Relaxed structures from a DFT study of an adatom of Na on free-standing monolayer phosphorene

They can include metastable forms and reference structures, such as a clean host or a free molecule. Learned potentials proposed many of the starting structures, and made any amorphous part.

A slab (NaP144, charge -1), relaxed in r2SCAN+rVV10:
145
Lattice="19.7268 0 0 0 27.5215 0 0 0 18" pbc="T T F"
P 0.001 22.474 6.943
P 1.637 25.641 6.935
P 18.09 25.641 6.934
P 0 27.106 6.917
P 1.639 2.728 6.968
P 4.92 2.703 7.007
P 8.217 2.699 7.015
P 11.511 2.698 7.016
P 14.807 2.703 7.008
P 18.088 2.728 6.969
P 0 4.198 6.997
P 3.289 4.186 7.001
P 6.57 4.165 7.018
P 9.864 4.167 7.018
P 13.158 4.165 7.02
P 16.439 4.186 7.001
P 1.64 7.301 7.022
P 4.927 7.298 7.03
P 8.216 7.294 7.034
P 11.511 7.294 7.035
P 14.8 7.298 7.031
P 18.087 7.301 7.023
P 0 8.772 7.038
P 3.284 8.768 7.04
P 6.573 8.764 7.042
P 9.864 8.76 7.042
P 13.155 8.764 7.043
P 16.443 8.767 7.04
P 0 17.928 7.036
P 3.283 17.931 7.046
P 16.444 17.931 7.046
P 1.652 21.022 7.007
P 18.076 21.022 7.007
P 4.925 21.057 7.034
P 8.216 21.058 7.042
P 11.51 21.058 7.042
P 14.801 21.056 7.033
P 3.273 22.514 7.011
P 6.569 22.525 7.032
P 9.863 22.526 7.035
P 13.157 22.525 7.031
P 16.453 22.514 7.01
P 4.919 25.637 6.998
P 8.217 25.635 7.014
P 11.51 25.635 7.014
P 14.808 25.637 6.998
P 3.277 27.109 6.976
P 6.569 27.102 7.003
P 9.864 27.105 7.01
P 13.158 27.102 7.004
P 16.45 27.109 6.977
P 1.641 11.883 7.054
P 4.927 11.884 7.056
P 8.218 11.885 7.058
P 11.509 11.885 7.058
P 14.8 11.884 7.057
P 18.086 11.883 7.054
P 0 13.352 7.057
P 3.283 13.351 7.059
P 6.572 13.352 7.062
P 9.864 13.352 7.062
P 13.155 13.352 7.062
P 16.444 13.351 7.059
P 1.642 16.461 7.053
P 4.928 16.466 7.06
P 8.218 16.472 7.062
P 11.509 16.472 7.062
P 14.799 16.466 7.06
P 18.085 16.461 7.053
P 6.57 17.936 7.055
P 9.863 17.94 7.059
P 13.156 17.936 7.055
P 0.001 0.475 9.034
P 3.265 0.405 9.091
P 6.566 0.403 9.101
P 9.864 0.403 9.105
P 13.161 0.403 9.102
P 16.463 0.405 9.092
P 1.655 1.909 9.088
P 4.917 1.867 9.107
P 8.215 1.87 9.107
P 11.512 1.87 9.108
P 14.81 1.867 9.108
P 18.073 1.909 9.089
P 0 4.997 9.121
P 3.28 4.992 9.114
P 6.569 4.987 9.116
P 9.864 4.986 9.113
P 13.158 4.988 9.117
P 16.447 4.992 9.115
P 1.642 6.464 9.124
P 4.925 6.457 9.123
P 8.216 6.453 9.122
P 11.51 6.453 9.122
P 14.802 6.457 9.124
P 18.086 6.464 9.125
P 3.284 9.58 9.147
P 6.572 9.58 9.142
P 9.863 9.579 9.138
P 13.155 9.58 9.142
P 16.443 9.58 9.147
P 8.218 11.047 9.147
P 11.509 11.047 9.147
P 0 18.762 9.142
P 3.281 18.769 9.145
P 6.569 18.775 9.146
P 9.863 18.776 9.149
P 13.158 18.775 9.146
P 16.446 18.769 9.145
P 1.636 20.234 9.135
P 4.921 20.24 9.139
P 8.215 20.242 9.14
P 11.512 20.242 9.14
P 14.805 20.24 9.138
P 18.091 20.233 9.135
P 0 23.3 9.065
P 3.286 23.344 9.123
P 16.441 23.343 9.123
P 6.565 23.364 9.124
P 9.863 23.359 9.125
P 13.161 23.363 9.124
P 1.622 24.782 9.054
P 4.917 24.83 9.108
P 8.216 24.828 9.115
P 11.511 24.827 9.115
P 14.81 24.83 9.108
P 18.104 24.781 9.053
P 0 9.58 9.151
P 1.642 11.049 9.155
P 4.927 11.048 9.15
P 14.8 11.048 9.151
P 18.085 11.049 9.155
P 0 14.175 9.163
P 3.283 14.176 9.161
P 6.572 14.176 9.157
P 9.863 14.178 9.156
P 13.155 14.177 9.157
P 16.444 14.176 9.161
P 1.641 15.645 9.163
P 4.927 15.644 9.16
P 8.217 15.646 9.156
P 11.51 15.646 9.156
P 14.8 15.645 9.159
P 18.086 15.645 9.163
Na 19.718 26.066 11.083

A slab (NaP144, charge -1, net moment 2 μB), relaxed in r2SCAN+rVV10:
145
Lattice="19.7268 0 0 0 27.5215 0 0 0 18" pbc="T T F"
P 1.637 25.639 6.939
P 18.091 25.641 6.935
P 0 27.104 6.91
P 1.641 2.728 6.964
P 4.934 2.705 7.002
P 8.223 2.697 7.005
P 11.502 2.698 7.002
P 14.793 2.705 6.999
P 18.087 2.728 6.961
P 0.001 4.199 6.981
P 3.296 4.183 6.992
P 6.582 4.168 7.009
P 9.862 4.168 7.004
P 13.144 4.168 7.006
P 16.431 4.183 6.988
P 1.644 7.304 7.013
P 4.938 7.3 7.023
P 8.223 7.294 7.019
P 11.502 7.294 7.017
P 14.789 7.3 7.018
P 18.084 7.304 7.01
P 0.001 8.773 7.022
P 3.293 8.768 7.029
P 6.584 8.766 7.03
P 9.862 8.764 7.025
P 13.143 8.766 7.026
P 16.435 8.767 7.025
P 1.646 11.888 7.046
P 8.224 11.887 7.045
P 11.502 11.887 7.043
P 14.789 11.889 7.046
P 18.083 11.889 7.043
P 9.862 13.358 7.049
P 0.001 17.933 7.047
P 1.654 21.026 7.019
P 18.074 21.027 7.017
P 8.222 21.059 7.049
P 11.503 21.059 7.046
P 14.789 21.06 7.046
P 0.001 22.477 6.953
P 3.283 22.514 7.03
P 6.582 22.53 7.043
P 9.862 22.527 7.039
P 13.145 22.53 7.039
P 16.445 22.515 7.026
P 4.933 25.638 7.006
P 8.223 25.633 7.013
P 11.503 25.633 7.012
P 14.795 25.639 7.003
P 3.284 27.105 6.98
P 6.582 27.105 7.004
P 9.862 27.103 7.003
P 13.145 27.105 7.002
P 16.443 27.107 6.974
P 4.939 11.889 7.052
P 0.001 13.356 7.05
P 3.292 13.355 7.057
P 6.583 13.357 7.057
P 13.144 13.356 7.053
P 16.436 13.355 7.052
P 1.647 16.468 7.058
P 4.94 16.473 7.066
P 8.223 16.475 7.062
P 11.502 16.475 7.058
P 14.788 16.473 7.061
P 18.082 16.468 7.055
P 3.291 17.936 7.061
P 6.581 17.944 7.064
P 9.862 17.944 7.057
P 13.145 17.944 7.061
P 16.437 17.936 7.056
P 4.939 21.059 7.051
P -0.001 0.482 9.03
P 3.27 0.413 9.078
P 6.578 0.406 9.104
P 9.864 0.407 9.116
P 13.149 0.406 9.1
P 16.457 0.412 9.073
P 1.656 1.915 9.077
P 4.929 1.87 9.097
P 8.222 1.877 9.114
P 11.505 1.877 9.111
P 14.799 1.87 9.094
P 18.07 1.915 9.075
P -0.001 5 9.097
P 3.286 4.995 9.093
P 6.581 4.99 9.11
P 9.864 4.988 9.117
P 13.147 4.99 9.106
P 16.441 4.995 9.089
P 1.644 6.465 9.105
P 4.935 6.458 9.111
P 8.224 6.458 9.121
P 11.503 6.458 9.118
P 14.792 6.458 9.106
P 18.082 6.465 9.103
P 0 9.582 9.127
P 3.29 9.582 9.128
P 6.583 9.581 9.134
P 9.864 9.577 9.139
P 13.144 9.581 9.129
P 16.437 9.582 9.123
P 1.644 11.049 9.136
P 4.937 11.048 9.14
P 8.226 11.05 9.146
P 11.502 11.05 9.143
P 14.79 11.048 9.134
P 18.082 11.05 9.134
P 16.437 14.176 9.148
P -0.001 18.765 9.146
P 16.44 18.772 9.148
P 1.639 20.236 9.137
P 4.933 20.24 9.149
P 14.795 20.24 9.143
P 18.088 20.236 9.135
P -0.001 23.312 9.073
P 3.29 23.354 9.127
P 6.579 23.366 9.138
P 9.864 23.364 9.147
P 13.149 23.367 9.133
P 16.437 23.353 9.125
P 1.623 24.791 9.054
P 4.929 24.833 9.111
P 8.224 24.835 9.132
P 11.504 24.836 9.129
P 14.799 24.833 9.107
P 18.101 24.792 9.053
P 0 14.174 9.15
P 3.29 14.176 9.152
P 6.584 14.176 9.159
P 9.864 14.174 9.161
P 13.144 14.176 9.154
P 1.643 15.643 9.155
P 4.937 15.643 9.158
P 8.226 15.646 9.166
P 11.502 15.646 9.162
P 14.791 15.643 9.153
P 18.083 15.643 9.152
P 3.287 18.772 9.152
P 6.582 18.775 9.162
P 9.864 18.774 9.166
P 13.146 18.775 9.157
P 8.224 20.245 9.161
P 11.504 20.246 9.157
Na 19.725 26.081 11.09

A slab (NaP144, charge -1), relaxed in HSE06:
145
Lattice="19.7035 0 0 0 27.4992 0 0 0 18" pbc="T T F"
P 0 22.476 6.897
P 1.63 25.631 6.91
P 18.074 25.631 6.91
P 0 27.097 6.906
P 1.633 2.718 7.005
P 4.913 2.698 7.048
P 14.791 2.698 7.047
P 18.07 2.718 7.004
P 0 4.189 7.041
P 3.28 4.176 7.048
P 16.424 4.176 7.048
P 0 13.33 7.036
P 3.279 13.329 7.041
P 6.564 13.329 7.048
P 13.139 13.329 7.048
P 16.424 13.329 7.04
P 1.639 16.448 7.007
P 18.064 16.448 7.007
P 4.92 16.453 7.017
P 8.208 16.456 7.022
P 11.496 16.457 7.022
P 14.783 16.453 7.016
P 0 17.916 6.982
P 3.278 17.919 6.994
P 6.562 17.922 7.008
P 9.852 17.924 7.013
P 13.141 17.922 7.007
P 16.426 17.919 6.994
P 1.646 21.021 6.959
P 18.057 21.021 6.959
P 4.915 21.055 6.99
P 8.206 21.052 7
P 11.498 21.052 7
P 14.789 21.055 6.99
P 3.265 22.514 6.976
P 6.56 22.519 6.998
P 9.852 22.518 7.003
P 13.143 22.519 6.998
P 16.439 22.515 6.976
P 4.91 25.628 6.988
P 8.207 25.626 7.01
P 11.497 25.626 7.009
P 14.794 25.628 6.987
P 3.267 27.098 6.977
P 6.559 27.09 7.014
P 9.852 27.094 7.024
P 13.144 27.09 7.013
P 16.437 27.098 6.976
P 8.206 2.697 7.06
P 11.497 2.697 7.06
P 6.56 4.16 7.07
P 9.852 4.164 7.072
P 13.144 4.16 7.069
P 1.638 7.28 7.061
P 4.92 7.279 7.074
P 8.207 7.276 7.083
P 11.497 7.276 7.083
P 14.783 7.279 7.074
P 18.066 7.28 7.061
P 3.279 8.746 7.071
P 6.564 8.744 7.079
P 9.852 8.741 7.081
P 13.139 8.744 7.079
P 16.425 8.746 7.071
P 0 8.751 7.066
P 1.639 11.86 7.051
P 4.921 11.862 7.058
P 8.208 11.862 7.063
P 11.496 11.862 7.062
P 14.782 11.862 7.057
P 18.065 11.86 7.051
P 9.852 13.329 7.051
P 0 0.446 9.045
P 0 23.283 9.023
P 1.613 24.768 9.023
P 18.091 24.768 9.023
P 3.255 0.382 9.092
P 6.555 0.387 9.106
P 9.852 0.389 9.114
P 13.149 0.387 9.106
P 16.448 0.382 9.091
P 4.904 1.846 9.125
P 14.8 1.846 9.125
P 1.647 1.885 9.109
P 8.202 1.853 9.13
P 11.501 1.854 9.13
P 18.056 1.885 9.108
P 3.272 4.979 9.148
P 16.431 4.979 9.148
P 1.639 11.049 9.146
P 4.919 11.048 9.145
P 8.207 11.047 9.146
P 11.497 11.047 9.146
P 14.784 11.048 9.145
P 18.065 11.049 9.146
P 0 14.175 9.118
P 3.277 14.176 9.118
P 6.563 14.176 9.119
P 9.852 14.178 9.12
P 13.141 14.176 9.119
P 16.426 14.176 9.118
P 1.638 15.645 9.107
P 4.919 15.643 9.106
P 8.206 15.644 9.106
P 11.497 15.644 9.106
P 14.784 15.643 9.106
P 18.066 15.645 9.107
P 0 18.753 9.074
P 3.272 18.759 9.077
P 6.558 18.764 9.082
P 9.852 18.763 9.086
P 13.146 18.764 9.081
P 16.431 18.759 9.077
P 1.632 20.225 9.072
P 4.912 20.229 9.075
P 8.204 20.228 9.079
P 11.499 20.228 9.079
P 14.791 20.229 9.074
P 18.072 20.225 9.071
P 3.272 23.326 9.081
P 6.553 23.34 9.082
P 9.852 23.333 9.084
P 13.151 23.34 9.081
P 16.432 23.326 9.08
P 4.906 24.806 9.076
P 8.204 24.8 9.088
P 11.499 24.8 9.087
P 14.798 24.806 9.075
P 0 4.984 9.155
P 6.558 4.978 9.154
P 9.852 4.978 9.154
P 13.145 4.978 9.153
P 4.915 6.446 9.155
P 8.205 6.444 9.16
P 11.499 6.444 9.159
P 14.789 6.446 9.155
P 1.638 6.452 9.153
P 18.066 6.452 9.153
P 0 9.579 9.156
P 3.278 9.579 9.155
P 6.562 9.58 9.155
P 9.852 9.58 9.154
P 13.141 9.58 9.154
P 16.426 9.579 9.155
Na 0 26.017 11.103

A slab (NaP144, charge -2, net moment 1 μB), relaxed in r2SCAN+rVV10:
145
Lattice="19.7268 0 0 0 27.5215 0 0 0 18" pbc="T T F"
P 19.724 22.492 6.946
P 1.631 25.647 6.932
P 18.091 25.645 6.932
P 19.723 27.111 6.912
P 1.636 2.722 6.993
P 4.928 2.703 7.036
P 8.221 2.698 7.042
P 11.502 2.698 7.044
P 14.798 2.703 7.039
P 18.088 2.722 6.991
P -0.002 4.193 7.02
P 3.289 4.178 7.027
P 6.578 4.165 7.047
P 9.862 4.167 7.046
P 16.437 4.179 7.029
P 1.64 7.297 7.041
P 18.085 7.297 7.04
P 1.642 16.471 7.049
P -0.002 17.937 7.032
P 3.286 17.938 7.046
P 16.441 17.939 7.048
P 1.647 21.038 7.009
P 18.076 21.038 7.012
P 4.932 21.07 7.041
P 8.221 21.066 7.043
P 11.504 21.067 7.047
P 14.795 21.071 7.045
P 3.276 22.525 7.023
P 6.579 22.536 7.04
P 9.862 22.534 7.042
P 13.148 22.536 7.046
P 16.451 22.527 7.026
P 4.927 25.646 7.016
P 8.222 25.64 7.03
P 11.502 25.641 7.033
P 14.8 25.647 7.02
P 3.277 27.111 6.992
P 6.578 27.109 7.026
P 9.861 27.11 7.031
P 13.147 27.108 7.031
P 16.45 27.113 6.993
P 13.148 4.164 7.05
P 4.934 7.295 7.053
P 8.221 7.29 7.054
P 11.503 7.29 7.056
P 14.792 7.295 7.055
P -0.001 8.767 7.05
P 3.287 8.761 7.055
P 6.581 8.76 7.059
P 9.862 8.759 7.058
P 13.145 8.759 7.061
P 16.439 8.761 7.057
P 1.642 11.884 7.057
P 4.935 11.885 7.062
P 8.222 11.883 7.06
P 11.502 11.883 7.062
P 14.792 11.885 7.065
P 18.084 11.884 7.057
P -0.001 13.352 7.054
P 3.287 13.35 7.059
P 6.58 13.351 7.061
P 9.862 13.353 7.058
P 13.145 13.351 7.065
P 16.439 13.35 7.061
P 4.935 16.475 7.057
P 8.222 16.476 7.055
P 11.503 16.477 7.057
P 14.792 16.476 7.061
P 18.083 16.47 7.051
P 6.579 17.944 7.053
P 9.862 17.946 7.051
P 13.147 17.944 7.058
P 3.264 0.401 9.108
P 6.573 0.401 9.134
P 9.861 0.403 9.15
P 13.151 0.402 9.136
P 16.464 0.4 9.113
P 19.725 0.466 9.067
P 1.65 1.902 9.117
P 4.92 1.861 9.133
P 14.806 1.86 9.136
P 18.075 1.904 9.118
P -0.001 4.996 9.149
P 3.28 4.992 9.136
P 16.446 4.992 9.14
P 1.64 6.462 9.145
P 4.929 6.455 9.148
P 14.797 6.455 9.149
P 18.085 6.463 9.147
P -0.001 18.77 9.144
P 3.281 18.778 9.143
P 16.446 18.778 9.147
P 1.635 20.242 9.138
P 4.928 20.243 9.141
P 14.8 20.243 9.144
P 18.091 20.242 9.143
P -0.001 23.313 9.089
P 3.282 23.355 9.133
P 6.573 23.364 9.142
P 13.153 23.367 9.145
P 16.444 23.354 9.139
P 1.619 24.795 9.065
P 4.923 24.831 9.122
P 8.219 24.83 9.146
P 11.503 24.83 9.147
P 14.805 24.832 9.125
P 18.105 24.795 9.071
P 8.217 1.871 9.151
P 11.505 1.871 9.151
P 6.575 4.989 9.151
P 9.861 4.988 9.16
P 13.149 4.99 9.152
P 8.22 6.457 9.161
P 11.503 6.457 9.161
P -0.001 9.586 9.161
P 3.286 9.587 9.156
P 6.579 9.586 9.162
P 9.861 9.584 9.17
P 13.146 9.586 9.162
P 16.441 9.586 9.159
P 1.642 11.054 9.16
P 4.933 11.052 9.159
P 8.222 11.054 9.168
P 11.502 11.054 9.168
P 14.794 11.052 9.161
P 18.084 11.054 9.161
P 0 14.181 9.16
P 3.286 14.184 9.157
P 6.579 14.183 9.162
P 9.861 14.181 9.169
P 13.146 14.184 9.164
P 16.441 14.183 9.16
P 4.933 15.649 9.156
P 14.794 15.649 9.159
P 1.641 15.65 9.158
P 8.222 15.652 9.165
P 11.502 15.651 9.165
P 18.085 15.65 9.161
P 6.576 18.779 9.153
P 9.861 18.777 9.162
P 13.15 18.78 9.155
P 8.22 20.246 9.155
P 11.504 20.246 9.157
P 9.861 23.359 9.155
Na 0.012 26.046 11.088

A slab (NaP144, charge -1), relaxed in HSE06:
145
Lattice="19.7035 0 0 0 27.4992 0 0 0 18" pbc="T T F"
P 0 22.476 6.933
P 1.629 25.621 6.919
P 18.075 25.621 6.916
P 0 27.088 6.896
P 1.633 2.712 6.96
P 4.911 2.693 7.001
P 8.205 2.692 7.007
P 11.497 2.692 7.005
P 14.792 2.693 6.996
P 18.071 2.712 6.958
P 0 4.185 6.984
P 3.279 4.171 6.991
P 6.558 4.155 7.008
P 9.851 4.159 7.005
P 13.144 4.155 7.004
P 16.425 4.171 6.987
P 1.637 7.287 6.997
P 4.919 7.285 7.007
P 8.205 7.283 7.011
P 11.497 7.283 7.008
P 14.784 7.286 7.002
P 18.067 7.287 6.995
P 9.851 8.748 7.012
P 0 8.758 7.007
P 3.278 8.754 7.011
P 6.563 8.751 7.014
P 13.14 8.751 7.01
P 16.426 8.754 7.007
P 1.639 11.876 7.018
P 4.92 11.877 7.022
P 8.207 11.878 7.022
P 11.495 11.878 7.02
P 14.783 11.877 7.017
P 18.065 11.876 7.016
P 0 13.346 7.02
P 3.278 13.345 7.025
P 6.563 13.345 7.027
P 9.851 13.345 7.026
P 13.14 13.345 7.023
P 16.425 13.345 7.02
P 1.639 16.461 7.028
P 4.919 16.466 7.035
P 8.207 16.47 7.035
P 11.495 16.47 7.033
P 14.784 16.466 7.03
P 18.065 16.461 7.025
P 0 17.929 7.014
P 3.277 17.931 7.026
P 6.561 17.934 7.036
P 9.851 17.936 7.037
P 13.142 17.934 7.032
P 16.427 17.931 7.022
P 1.646 21.022 7
P 18.058 21.022 6.998
P 4.913 21.056 7.028
P 8.204 21.053 7.034
P 11.498 21.053 7.032
P 14.79 21.056 7.024
P 3.264 22.515 7.011
P 6.559 22.519 7.029
P 9.851 22.518 7.029
P 13.143 22.519 7.025
P 16.439 22.514 7.007
P 4.908 25.62 6.993
P 8.205 25.617 7.01
P 11.497 25.617 7.008
P 14.795 25.62 6.989
P 3.266 27.089 6.967
P 6.558 27.082 6.999
P 9.851 27.085 7.005
P 13.145 27.082 6.995
P 16.437 27.089 6.963
P -0.001 0.461 9.025
P 1.612 24.781 9.041
P 18.09 24.781 9.039
P 3.256 0.398 9.072
P 6.556 0.402 9.082
P 9.852 0.405 9.085
P 13.148 0.402 9.078
P 16.447 0.398 9.068
P 1.647 1.901 9.073
P 4.905 1.862 9.087
P 8.203 1.869 9.086
P 11.501 1.869 9.084
P 14.798 1.862 9.082
P 18.055 1.901 9.07
P -0.001 4.991 9.094
P 3.273 4.985 9.087
P 6.559 4.985 9.087
P 9.852 4.985 9.083
P 13.144 4.985 9.083
P 16.43 4.985 9.082
P 1.637 6.458 9.089
P 4.915 6.452 9.088
P 8.206 6.45 9.087
P 11.498 6.45 9.084
P 14.787 6.452 9.083
P 18.065 6.458 9.086
P -0.001 9.574 9.102
P 3.278 9.574 9.1
P 6.563 9.575 9.095
P 9.852 9.574 9.091
P 13.14 9.575 9.091
P 16.424 9.574 9.096
P 1.638 11.043 9.104
P 4.92 11.042 9.101
P 8.208 11.041 9.097
P 11.496 11.041 9.094
P 14.783 11.042 9.096
P 18.064 11.043 9.102
P -0.001 14.166 9.112
P 3.278 14.167 9.112
P 6.563 14.168 9.109
P 9.852 14.169 9.105
P 13.14 14.167 9.105
P 16.425 14.167 9.108
P 1.638 15.636 9.119
P 4.92 15.635 9.116
P 8.207 15.635 9.11
P 11.497 15.635 9.108
P 14.783 15.635 9.111
P 18.064 15.636 9.117
P -0.001 18.754 9.111
P 3.273 18.76 9.114
P 6.558 18.765 9.114
P 9.852 18.764 9.114
P 13.145 18.764 9.111
P 16.43 18.76 9.11
P 1.632 20.227 9.113
P 4.913 20.23 9.113
P 8.205 20.23 9.113
P 11.499 20.23 9.111
P 14.79 20.23 9.109
P 18.071 20.227 9.111
P -0.001 23.295 9.054
P 3.272 23.34 9.11
P 9.852 23.346 9.105
P 16.43 23.34 9.106
P 6.553 23.353 9.106
P 13.15 23.353 9.103
P 4.907 24.82 9.09
P 8.205 24.814 9.097
P 11.499 24.814 9.095
P 14.796 24.82 9.085
Na 19.701 26.056 11.104

A slab (NaP144, charge +1), relaxed in rev-vdW-DF2:
145
Lattice="19.8523 0 0 0 27.2467 0 0 0 18" pbc="T T F"
P 8.273 2.641 6.943
P 11.58 2.641 6.943
P 1.658 2.686 6.909
P 4.963 2.652 6.937
P 14.889 2.652 6.938
P 18.194 2.686 6.909
P 6.623 4.139 6.922
P 9.926 4.135 6.925
P 13.23 4.139 6.922
P 0 4.177 6.897
P 3.325 4.165 6.902
P 16.528 4.165 6.903
P 1.656 7.204 6.904
P 4.967 7.198 6.905
P 8.273 7.191 6.907
P 11.58 7.191 6.907
P 14.886 7.198 6.906
P 18.196 7.204 6.904
P 0 8.696 6.888
P 3.314 8.694 6.891
P 6.622 8.689 6.894
P 9.926 8.685 6.896
P 13.23 8.689 6.895
P 16.538 8.694 6.891
P 1.656 11.74 6.882
P 4.967 11.739 6.884
P 8.274 11.739 6.885
P 11.579 11.739 6.885
P 14.886 11.739 6.884
P 18.196 11.74 6.882
P 0 13.232 6.882
P 3.312 13.233 6.882
P 6.621 13.234 6.884
P 9.926 13.235 6.884
P 13.232 13.234 6.885
P 16.541 13.233 6.883
P 1.658 16.278 6.886
P 4.97 16.283 6.891
P 8.274 16.291 6.895
P 11.578 16.291 6.895
P 14.882 16.282 6.892
P 18.194 16.278 6.886
P 0 17.768 6.901
P 3.313 17.772 6.903
P 6.619 17.783 6.906
P 9.926 17.788 6.908
P 13.234 17.783 6.907
P 16.539 17.772 6.903
P 1.674 20.791 6.885
P 4.972 20.831 6.913
P 8.274 20.84 6.921
P 11.578 20.84 6.922
P 14.88 20.831 6.914
P 18.178 20.791 6.885
P 0 22.264 6.862
P 3.307 22.311 6.926
P 6.619 22.333 6.938
P 9.926 22.336 6.94
P 13.233 22.333 6.939
P 16.545 22.311 6.927
P 1.657 25.374 6.935
P 18.195 25.374 6.936
P 0 26.86 6.924
P 3.312 26.863 6.948
P 16.54 26.863 6.949
P 4.962 25.363 6.951
P 8.272 25.363 6.956
P 11.581 25.363 6.957
P 14.89 25.363 6.952
P 6.617 26.858 6.954
P 9.926 26.858 6.957
P 13.236 26.858 6.955
P 0 0.492 9.006
P 1.677 1.943 9.046
P 18.175 1.943 9.047
P 3.31 4.946 9.026
P 6.618 4.934 9.042
P 9.926 4.931 9.044
P 13.234 4.934 9.042
P 16.543 4.946 9.026
P 0 4.951 9.022
P 1.657 6.441 9.033
P 4.968 6.434 9.036
P 8.273 6.426 9.038
P 11.579 6.426 9.038
P 14.884 6.434 9.036
P 18.195 6.441 9.033
P 0 9.479 9.01
P 3.311 9.477 9.012
P 6.62 9.475 9.016
P 9.926 9.473 9.018
P 13.233 9.475 9.016
P 16.542 9.478 9.013
P 1.656 10.97 9.009
P 4.966 10.969 9.011
P 8.274 10.968 9.013
P 11.578 10.968 9.013
P 14.886 10.969 9.012
P 18.197 10.97 9.01
P 0 14.003 9.008
P 3.311 14.004 9.009
P 6.621 14.006 9.012
P 9.926 14.008 9.012
P 13.232 14.006 9.012
P 16.541 14.004 9.01
P 1.655 15.496 9.007
P 4.966 15.498 9.013
P 8.273 15.502 9.015
P 11.58 15.502 9.016
P 14.887 15.498 9.013
P 18.197 15.496 9.008
P 0 18.532 9.028
P 3.313 18.538 9.032
P 6.62 18.548 9.037
P 13.232 18.548 9.037
P 16.539 18.538 9.032
P 9.926 18.552 9.039
P 1.654 20.025 9.013
P 4.963 20.038 9.033
P 8.272 20.046 9.042
P 11.581 20.046 9.042
P 14.89 20.038 9.034
P 18.198 20.025 9.013
P 0 23.003 8.994
P 1.638 24.507 9.025
P 18.215 24.507 9.026
P 3.301 0.413 9.066
P 6.615 0.391 9.08
P 9.926 0.387 9.083
P 13.237 0.391 9.08
P 16.551 0.414 9.067
P 4.968 1.896 9.075
P 8.272 1.885 9.078
P 11.58 1.885 9.078
P 14.885 1.896 9.076
P 3.326 23.059 9.07
P 6.619 23.086 9.075
P 9.926 23.09 9.076
P 13.233 23.086 9.075
P 16.527 23.059 9.071
P 4.961 24.579 9.076
P 8.271 24.587 9.083
P 11.581 24.587 9.084
P 14.892 24.579 9.077
Na 0.001 25.819 11.138

A slab (NaP144, net moment 1 μB), relaxed in rev-vdW-DF2:
145
Lattice="19.8523 0 0 0 27.2467 0 0 0 18" pbc="T T F"
P 1.654 11.73 6.944
P 4.963 11.73 6.949
P 14.89 11.73 6.947
P 18.199 11.73 6.943
P 0 13.223 6.928
P 3.308 13.223 6.931
P 6.617 13.223 6.936
P 9.926 13.224 6.937
P 13.235 13.223 6.934
P 16.544 13.223 6.929
P 1.656 16.275 6.904
P 4.965 16.279 6.912
P 8.273 16.286 6.916
P 11.58 16.286 6.915
P 14.887 16.279 6.91
P 18.197 16.275 6.903
P 0 17.766 6.898
P 3.309 17.769 6.905
P 6.616 17.777 6.915
P 9.926 17.781 6.918
P 13.236 17.777 6.913
P 16.544 17.769 6.904
P 1.668 20.802 6.893
P 4.965 20.839 6.923
P 8.271 20.844 6.933
P 11.581 20.843 6.932
P 14.888 20.839 6.921
P 18.184 20.802 6.892
P 0 22.277 6.86
P 3.301 22.32 6.93
P 6.616 22.336 6.948
P 13.237 22.336 6.947
P 16.551 22.32 6.929
P 1.652 25.384 6.923
P 18.201 25.384 6.922
P 0 26.871 6.924
P 1.654 2.687 6.973
P 4.958 2.658 7.01
P 8.271 2.651 7.019
P 11.581 2.65 7.018
P 14.894 2.658 7.008
P 18.199 2.687 6.972
P 6.617 4.144 7.015
P 9.926 4.143 7.017
P 13.235 4.144 7.013
P 0 4.179 6.985
P 3.317 4.166 6.993
P 16.535 4.166 6.991
P 1.654 7.197 6.988
P 4.963 7.192 6.997
P 8.271 7.186 7.002
P 11.581 7.186 7.001
P 14.889 7.192 6.994
P 18.199 7.197 6.987
P 0 8.689 6.974
P 3.31 8.686 6.979
P 6.619 8.682 6.985
P 9.926 8.677 6.986
P 13.233 8.682 6.983
P 16.543 8.686 6.977
P 8.272 11.73 6.952
P 11.58 11.73 6.951
P 9.926 22.338 6.951
P 4.956 25.375 6.968
P 8.27 25.374 6.98
P 11.582 25.374 6.979
P 14.896 25.376 6.966
P 3.305 26.874 6.971
P 6.614 26.866 6.99
P 9.926 26.868 6.996
P 13.238 26.867 6.989
P 16.548 26.874 6.969
P 1.653 15.511 9.041
P 4.961 15.511 9.044
P 8.271 15.514 9.045
P 11.582 15.514 9.045
P 14.891 15.511 9.043
P 18.199 15.511 9.04
P 0 18.538 9.034
P 3.307 18.544 9.039
P 16.546 18.544 9.037
P 6.615 18.552 9.045
P 9.926 18.555 9.047
P 13.238 18.552 9.043
P 1.65 20.031 9.032
P 4.957 20.04 9.046
P 14.895 20.04 9.044
P 18.202 20.031 9.031
P 0 23.016 9.012
P 1.634 24.521 9.037
P 18.218 24.52 9.036
P 3.292 0.386 9.114
P 6.611 0.374 9.128
P 9.926 0.373 9.133
P 13.242 0.374 9.127
P 16.561 0.386 9.112
P 0 0.463 9.053
P 1.67 1.917 9.114
P 4.957 1.871 9.141
P 8.269 1.867 9.145
P 11.584 1.867 9.144
P 14.896 1.871 9.139
P 18.182 1.917 9.113
P 0 4.944 9.126
P 3.304 4.939 9.128
P 6.613 4.931 9.14
P 9.926 4.928 9.141
P 13.24 4.931 9.138
P 16.548 4.939 9.126
P 1.654 6.435 9.127
P 4.961 6.428 9.132
P 8.271 6.422 9.135
P 11.582 6.422 9.134
P 14.891 6.428 9.129
P 18.198 6.435 9.125
P 0 9.484 9.099
P 3.307 9.484 9.102
P 6.616 9.483 9.104
P 9.926 9.481 9.104
P 13.237 9.483 9.102
P 16.545 9.483 9.099
P 1.653 10.977 9.085
P 4.961 10.976 9.087
P 8.272 10.975 9.088
P 11.581 10.975 9.087
P 14.891 10.976 9.085
P 18.199 10.977 9.084
P 0 14.018 9.053
P 3.307 14.019 9.054
P 6.617 14.02 9.056
P 9.926 14.022 9.056
P 13.236 14.02 9.055
P 16.545 14.019 9.053
P 8.269 20.046 9.053
P 11.583 20.046 9.052
P 3.315 23.066 9.083
P 6.612 23.089 9.087
P 9.927 23.088 9.088
P 13.241 23.089 9.086
P 16.537 23.066 9.081
P 4.953 24.581 9.094
P 8.269 24.582 9.102
P 11.584 24.582 9.102
P 14.899 24.581 9.092
Na -0.001 25.776 11.14
